Relaxed structures from a DFT study of Mo(cyclo[CCHCHCHCHCH]) adsorbed on Mo(110)

They can include metastable forms and reference structures, such as a clean host or a free molecule. Learned potentials proposed many of the starting structures, and made any amorphous part.

A slab (C6H5Mo65), relaxed in rev-vdW-DF2 with the first 32 atoms held:
76
Lattice="10.9074 0 0 -3.6358 10.2836 0 0 0 22.5" pbc="T T F"
Mo 0 0 6
Mo 2.727 0 6
Mo 5.454 0 6
Mo 8.181 0 6
Mo -0.909 2.571 6
Mo 1.818 2.571 6
Mo 4.545 2.571 6
Mo 7.272 2.571 6
Mo -1.818 5.142 6
Mo 0.909 5.142 6
Mo 3.636 5.142 6
Mo 6.363 5.142 6
Mo -2.727 7.713 6
Mo 0 7.713 6
Mo 2.727 7.713 6
Mo 5.454 7.713 6
Mo 0.909 1.285 8.226
Mo 3.636 1.285 8.226
Mo 6.363 1.285 8.226
Mo 9.089 1.285 8.226
Mo 0 3.856 8.226
Mo 2.727 3.856 8.226
Mo 5.454 3.856 8.226
Mo 8.181 3.856 8.226
Mo -0.909 6.427 8.226
Mo 1.818 6.427 8.226
Mo 4.545 6.427 8.226
Mo 7.272 6.427 8.226
Mo -1.818 8.998 8.226
Mo 0.909 8.998 8.226
Mo 3.636 8.998 8.226
Mo 6.363 8.998 8.226
Mo 1.797 2.555 10.437
Mo 7.274 2.569 10.439
Mo -1.814 5.152 10.445
Mo 5.462 7.738 10.437
Mo 1.81 10.277 10.445
Mo 8.171 0.013 10.476
Mo 10.904 0.002 10.466
Mo 4.537 2.554 10.458
Mo 9.983 2.576 10.476
Mo 0.903 5.132 10.471
Mo 3.649 5.133 10.455
Mo 6.376 5.155 10.458
Mo -2.726 7.714 10.476
Mo 0.001 7.712 10.466
Mo 2.734 7.722 10.471
Mo -0.909 10.282 10.476
Mo 9.143 1.25 12.63
Mo 0.907 1.31 12.599
Mo 3.628 1.266 12.605
Mo -0.006 3.886 12.614
Mo -0.889 6.428 12.617
Mo 7.287 6.441 12.606
Mo 1.768 6.463 12.634
Mo -1.826 9.004 12.598
Mo 0.915 8.98 12.618
Mo 3.607 8.996 12.615
Mo 6.339 8.992 12.6
Mo 6.36 1.304 12.686
Mo 5.467 3.847 12.701
Mo 2.721 3.877 12.669
Mo 8.164 3.853 12.685
Mo 4.523 6.427 12.669
Mo 3.795 5.03 14.528
C 7.911 2.132 14.657
C 5.444 2.353 14.795
C 6.873 4.381 14.789
C 6.612 1.51 14.876
H 8.792 1.512 14.936
C 8.06 3.564 14.876
C 5.517 3.819 14.863
H 4.488 1.896 15.091
H 6.983 5.436 15.082
H 6.547 0.537 15.367
H 8.955 3.955 15.364

A slab (C6H5Mo65), relaxed in rev-vdW-DF2 with the first 32 atoms held:
76
Lattice="10.9074 0 0 -3.6358 10.2836 0 0 0 22.5" pbc="T T F"
Mo 0 0 6
Mo 2.727 0 6
Mo 5.454 0 6
Mo 8.181 0 6
Mo -0.909 2.571 6
Mo 1.818 2.571 6
Mo 4.545 2.571 6
Mo 7.272 2.571 6
Mo -1.818 5.142 6
Mo 0.909 5.142 6
Mo 3.636 5.142 6
Mo 6.363 5.142 6
Mo -2.727 7.713 6
Mo 0 7.713 6
Mo 2.727 7.713 6
Mo 5.454 7.713 6
Mo 0.909 1.285 8.226
Mo 3.636 1.285 8.226
Mo 6.363 1.285 8.226
Mo 9.089 1.285 8.226
Mo 0 3.856 8.226
Mo 2.727 3.856 8.226
Mo 5.454 3.856 8.226
Mo 8.181 3.856 8.226
Mo -0.909 6.427 8.226
Mo 1.818 6.427 8.226
Mo 4.545 6.427 8.226
Mo 7.272 6.427 8.226
Mo -1.818 8.998 8.226
Mo 0.909 8.998 8.226
Mo 3.636 8.998 8.226
Mo 6.363 8.998 8.226
Mo 10.885 0.007 10.437
Mo -0.878 2.588 10.435
Mo 1.842 2.573 10.449
Mo 5.444 7.682 10.444
Mo 4.541 10.251 10.445
Mo 5.44 0.009 10.479
Mo 4.541 2.582 10.454
Mo 7.265 2.571 10.45
Mo -1.819 5.147 10.452
Mo 0.927 5.143 10.478
Mo 3.643 5.145 10.456
Mo 6.366 5.135 10.467
Mo -2.723 7.714 10.481
Mo 0.001 7.714 10.459
Mo 2.724 7.71 10.462
Mo -0.928 10.279 10.471
Mo 6.361 1.285 12.63
Mo 9.026 1.359 12.614
Mo 5.471 3.833 12.601
Mo -0.067 3.867 12.598
Mo 8.162 3.914 12.628
Mo -0.892 6.423 12.623
Mo 1.824 6.439 12.601
Mo 4.556 6.446 12.584
Mo 7.301 6.402 12.628
Mo -1.762 8.952 12.636
Mo 0.942 8.959 12.607
Mo 3.657 9.011 12.632
Mo 0.901 1.25 12.68
Mo 3.675 1.262 12.742
Mo 2.728 3.804 12.687
Mo 6.383 8.974 12.659
Mo 9.896 0.308 14.523
C 0.962 2.793 14.624
C 2.078 0.612 14.725
C 0.824 1.349 14.828
H 0.052 3.4 14.842
C 3.382 1.259 14.917
C 3.428 2.707 14.919
C 2.23 3.487 14.87
H -1.583 9.825 14.997
H 4.337 3.176 15.306
H 4.167 0.711 15.443
H 2.213 4.466 15.354

A slab (C6H5Mo65), relaxed in rev-vdW-DF2 with the first 32 atoms held:
76
Lattice="10.9074 0 0 -3.6358 10.2836 0 0 0 22.5" pbc="T T F"
Mo 0 0 6
Mo 2.727 0 6
Mo 5.454 0 6
Mo 8.181 0 6
Mo -0.909 2.571 6
Mo 1.818 2.571 6
Mo 4.545 2.571 6
Mo 7.272 2.571 6
Mo -1.818 5.142 6
Mo 0.909 5.142 6
Mo 3.636 5.142 6
Mo 6.363 5.142 6
Mo -2.727 7.713 6
Mo 0 7.713 6
Mo 2.727 7.713 6
Mo 5.454 7.713 6
Mo 0.909 1.285 8.226
Mo 3.636 1.285 8.226
Mo 6.363 1.285 8.226
Mo 9.089 1.285 8.226
Mo 0 3.856 8.226
Mo 2.727 3.856 8.226
Mo 5.454 3.856 8.226
Mo 8.181 3.856 8.226
Mo -0.909 6.427 8.226
Mo 1.818 6.427 8.226
Mo 4.545 6.427 8.226
Mo 7.272 6.427 8.226
Mo -1.818 8.998 8.226
Mo 0.909 8.998 8.226
Mo 3.636 8.998 8.226
Mo 6.363 8.998 8.226
Mo 2.727 0.009 10.449
Mo 7.246 2.534 10.421
Mo 6.37 5.121 10.449
Mo -2.7 7.724 10.442
Mo 0 0.006 10.462
Mo 1.805 2.579 10.465
Mo 4.524 2.579 10.463
Mo 9.983 2.571 10.457
Mo 0.906 5.143 10.474
Mo -1.796 5.158 10.459
Mo 3.632 5.151 10.476
Mo 0.033 7.713 10.456
Mo 2.735 7.71 10.457
Mo 5.452 7.71 10.464
Mo 1.808 10.279 10.471
Mo 4.546 10.274 10.465
Mo 0.912 1.269 12.585
Mo 3.63 1.292 12.597
Mo 6.371 1.283 12.583
Mo 9.099 1.251 12.622
Mo 8.133 3.787 12.59
Mo 5.46 3.879 12.626
Mo 4.607 6.45 12.609
Mo 7.249 6.5 12.633
Mo -1.822 9.003 12.582
Mo 0.896 9.025 12.569
Mo 3.643 8.999 12.6
Mo 6.342 9.053 12.629
Mo 0.024 3.809 12.743
Mo 2.754 3.863 12.68
Mo -0.96 6.43 12.711
Mo 1.844 6.449 12.725
Mo 8.322 5.251 14.489
C 2.405 5.054 14.828
C -0.491 5.314 14.77
C 0.387 6.487 14.791
C 1.565 3.876 14.86
C 0.134 4.011 14.953
C 1.811 6.363 14.955
H -0.047 7.448 15.086
H 2.007 2.94 15.216
H 3.442 4.954 15.161
H -0.433 3.203 15.42
H 2.377 7.168 15.425

A slab (C6H5Mo65), relaxed in rev-vdW-DF2 with the first 32 atoms held:
76
Lattice="10.9074 0 0 -3.6358 10.2836 0 0 0 22.5" pbc="T T F"
Mo 0 0 6
Mo 2.727 0 6
Mo 5.454 0 6
Mo 8.181 0 6
Mo -0.909 2.571 6
Mo 1.818 2.571 6
Mo 4.545 2.571 6
Mo 7.272 2.571 6
Mo -1.818 5.142 6
Mo 0.909 5.142 6
Mo 3.636 5.142 6
Mo 6.363 5.142 6
Mo -2.727 7.713 6
Mo 0 7.713 6
Mo 2.727 7.713 6
Mo 5.454 7.713 6
Mo 0.909 1.285 8.226
Mo 3.636 1.285 8.226
Mo 6.363 1.285 8.226
Mo 9.089 1.285 8.226
Mo 0 3.856 8.226
Mo 2.727 3.856 8.226
Mo 5.454 3.856 8.226
Mo 8.181 3.856 8.226
Mo -0.909 6.427 8.226
Mo 1.818 6.427 8.226
Mo 4.545 6.427 8.226
Mo 7.272 6.427 8.226
Mo -1.818 8.998 8.226
Mo 0.909 8.998 8.226
Mo 3.636 8.998 8.226
Mo 6.363 8.998 8.226
Mo 4.544 2.535 10.44
Mo -0.91 2.592 10.434
Mo 1.808 2.573 10.446
Mo -1.805 5.172 10.445
Mo -2.713 7.742 10.433
Mo 2.718 0.003 10.462
Mo 8.169 0.006 10.499
Mo 10.881 0.024 10.477
Mo 7.292 2.571 10.479
Mo 0.919 5.146 10.462
Mo 3.64 5.124 10.456
Mo 6.357 5.139 10.451
Mo 0.013 7.711 10.469
Mo 2.749 7.697 10.471
Mo 5.467 7.715 10.466
Mo 1.829 10.263 10.462
Mo 0.896 1.302 12.613
Mo 3.567 1.287 12.561
Mo 0.023 3.853 12.582
Mo 2.71 3.872 12.602
Mo -0.878 6.399 12.611
Mo 1.833 6.43 12.622
Mo 7.302 6.433 12.623
Mo -1.826 8.986 12.586
Mo 0.89 8.962 12.569
Mo 6.397 8.964 12.628
Mo 6.261 1.193 12.703
Mo 8.2 3.835 12.669
Mo 5.437 3.863 12.661
Mo 4.548 6.396 12.695
Mo 3.7 8.959 12.653
Mo 9.138 1.339 12.774
Mo 6.337 5.239 14.49
C 7.385 0.302 14.649
C 6.839 3.124 14.568
C 8.26 2.635 14.685
C 5.784 2.156 14.839
C 8.537 1.2 14.859
H 3.934 9.513 14.894
C 6.054 0.769 14.951
H 4.791 2.518 15.126
H 8.95 3.296 15.226
H 5.291 0.073 15.31
H 9.31 0.901 15.574

A slab (C6H5Mo65), relaxed in rev-vdW-DF2 with the first 32 atoms held:
76
Lattice="10.9074 0 0 -3.6358 10.2836 0 0 0 22.5" pbc="T T F"
Mo 0 0 6
Mo 2.727 0 6
Mo 5.454 0 6
Mo 8.181 0 6
Mo -0.909 2.571 6
Mo 1.818 2.571 6
Mo 4.545 2.571 6
Mo 7.272 2.571 6
Mo -1.818 5.142 6
Mo 0.909 5.142 6
Mo 3.636 5.142 6
Mo 6.363 5.142 6
Mo -2.727 7.713 6
Mo 0 7.713 6
Mo 2.727 7.713 6
Mo 5.454 7.713 6
Mo 0.909 1.285 8.226
Mo 3.636 1.285 8.226
Mo 6.363 1.285 8.226
Mo 9.089 1.285 8.226
Mo 0 3.856 8.226
Mo 2.727 3.856 8.226
Mo 5.454 3.856 8.226
Mo 8.181 3.856 8.226
Mo -0.909 6.427 8.226
Mo 1.818 6.427 8.226
Mo 4.545 6.427 8.226
Mo 7.272 6.427 8.226
Mo -1.818 8.998 8.226
Mo 0.909 8.998 8.226
Mo 3.636 8.998 8.226
Mo 6.363 8.998 8.226
Mo 2.736 0.031 10.444
Mo 6.339 5.139 10.449
Mo 9.059 5.125 10.435
Mo -2.705 7.706 10.437
Mo 0.003 7.745 10.445
Mo 5.457 0.002 10.462
Mo 1.814 2.578 10.467
Mo 4.537 2.568 10.456
Mo 7.254 2.569 10.478
Mo 9.999 2.565 10.452
Mo 0.915 5.141 10.451
Mo 3.639 5.13 10.454
Mo 2.74 7.703 10.479
Mo 5.472 7.717 10.471
Mo 4.544 10.282 10.458
Mo 7.268 10.282 10.481
Mo 0.879 1.31 12.628
Mo 3.625 1.266 12.584
Mo 6.356 1.273 12.601
Mo 9.073 1.29 12.623
Mo 0.019 3.799 12.628
Mo 8.248 3.844 12.597
Mo 2.709 3.879 12.602
Mo -0.845 6.354 12.615
Mo 1.819 6.428 12.63
Mo 0.887 8.985 12.632
Mo 3.603 9.037 12.607
Mo 6.307 9.044 12.636
Mo 5.452 3.908 12.686
Mo 4.505 6.449 12.743
Mo 7.279 6.463 12.68
Mo -1.838 9.022 12.659
Mo -1.719 7.403 14.523
C 7.218 4.915 14.622
C 6.098 7.094 14.728
H 8.13 4.31 14.839
C 7.354 6.359 14.828
C 5.952 4.219 14.869
C 4.753 4.996 14.918
C 4.795 6.445 14.918
H 6.121 8.165 15.001
H 3.844 4.524 15.303
H 5.97 3.238 15.351
H 4.009 6.989 15.446
